Relaxed structures from a DFT study of these cases:
- bulk wurtzite AlN; stress-free
- bulk hcp Ru; stress-free
- a shorted capacitor of wurtzite AlN (0001) between Ru(0001) electrodes; 10 cation planes thick, hcp Ru strained to fit the film, abrupt single-domain model

They can include metastable forms, forms that only their symmetry keeps from distorting, and reference structures, such as a clean host or a free molecule. Many lattices were held, and may come from another functional. Learned potentials proposed many of the starting structures, and made any amorphous part.

A periodic stack of film and electrode (30 Al, 30 N and 24 Ru atoms), relaxed in r2SCAN+rVV10 with its third lattice vector free:
84
Lattice="0 5.3705 0 -4.651 2.6853 0 1.6531 -2.9671 38.0954" pbc="T T T"
N -4.549 2.532 1.88
N -1.444 2.527 1.876
N -2.981 5.209 1.882
Al -1.442 0.74 2.474
Al -2.994 3.422 2.467
Al -4.539 6.108 2.458
N -1.442 0.74 4.365
N -2.993 3.423 4.361
N 0.108 3.423 4.356
Al 0.108 -0.158 4.949
Al -1.442 2.531 4.95
Al -2.994 5.214 4.948
N 0.105 -0.153 6.843
N -1.445 2.533 6.844
N -2.997 5.217 6.843
Al -1.447 0.742 7.431
Al -2.997 3.428 7.432
Al 0.104 3.428 7.433
N -1.45 0.747 9.326
N -3 3.432 9.327
N 0.101 3.432 9.327
Al 0.1 -0.147 9.916
Al -1.451 2.538 9.916
Al -3.001 5.223 9.917
N 0.094 -0.144 11.812
N -1.457 2.541 11.812
N -3.007 5.226 11.813
Al -1.457 0.751 12.404
Al -3.007 3.436 12.404
Al 0.093 3.437 12.404
N -1.464 0.755 14.3
N -3.014 3.44 14.3
N 0.086 3.44 14.3
Al 0.086 -0.14 14.891
Al -1.465 2.545 14.891
Al -3.015 5.231 14.891
N 0.079 -0.138 16.786
N -1.472 2.547 16.786
N -3.022 5.232 16.786
Al -1.472 0.756 17.377
Al -3.022 3.442 17.376
Al 0.078 3.442 17.375
N -1.478 0.755 19.272
N -3.028 3.443 19.271
N 0.071 3.443 19.271
Al 0.074 -0.137 19.862
Al -1.479 2.544 19.86
Al -3.032 5.233 19.861
N 0.074 -0.138 21.761
N -1.484 2.539 21.758
N -3.04 5.234 21.759
Al -1.484 0.736 22.385
Al -3.017 3.45 22.391
Al 0.05 3.447 22.392
Ru 0.828 0.275 24.894
Ru -1.496 1.612 24.896
Ru 0.806 2.949 24.896
Ru -1.504 4.315 24.863
Ru 0.044 -1.086 26.974
Ru -2.255 0.277 26.969
Ru 0.051 1.616 26.982
Ru -2.292 2.968 26.973
Ru 0.826 0.268 29.089
Ru -1.497 1.625 29.086
Ru 0.845 2.957 29.088
Ru -1.495 4.3 29.087
Ru 0.059 -1.067 31.263
Ru -2.257 0.276 31.26
Ru 0.061 1.614 31.259
Ru -2.258 2.965 31.259
Ru 0.832 0.265 33.39
Ru -1.487 1.637 33.396
Ru 0.869 2.955 33.385
Ru -1.486 4.299 33.401
Ru 0.077 -1.186 35.423
Ru 0.084 1.663 35.414
Ru -2.118 0.306 35.45
Ru -2.369 2.997 35.463
N -1.357 0.452 37.509
N 0.201 3.147 37.463
N -2.87 3.14 37.56
Al 0.21 -0.433 38.076
Al -1.337 2.245 38.077
Al -2.896 4.932 38.077
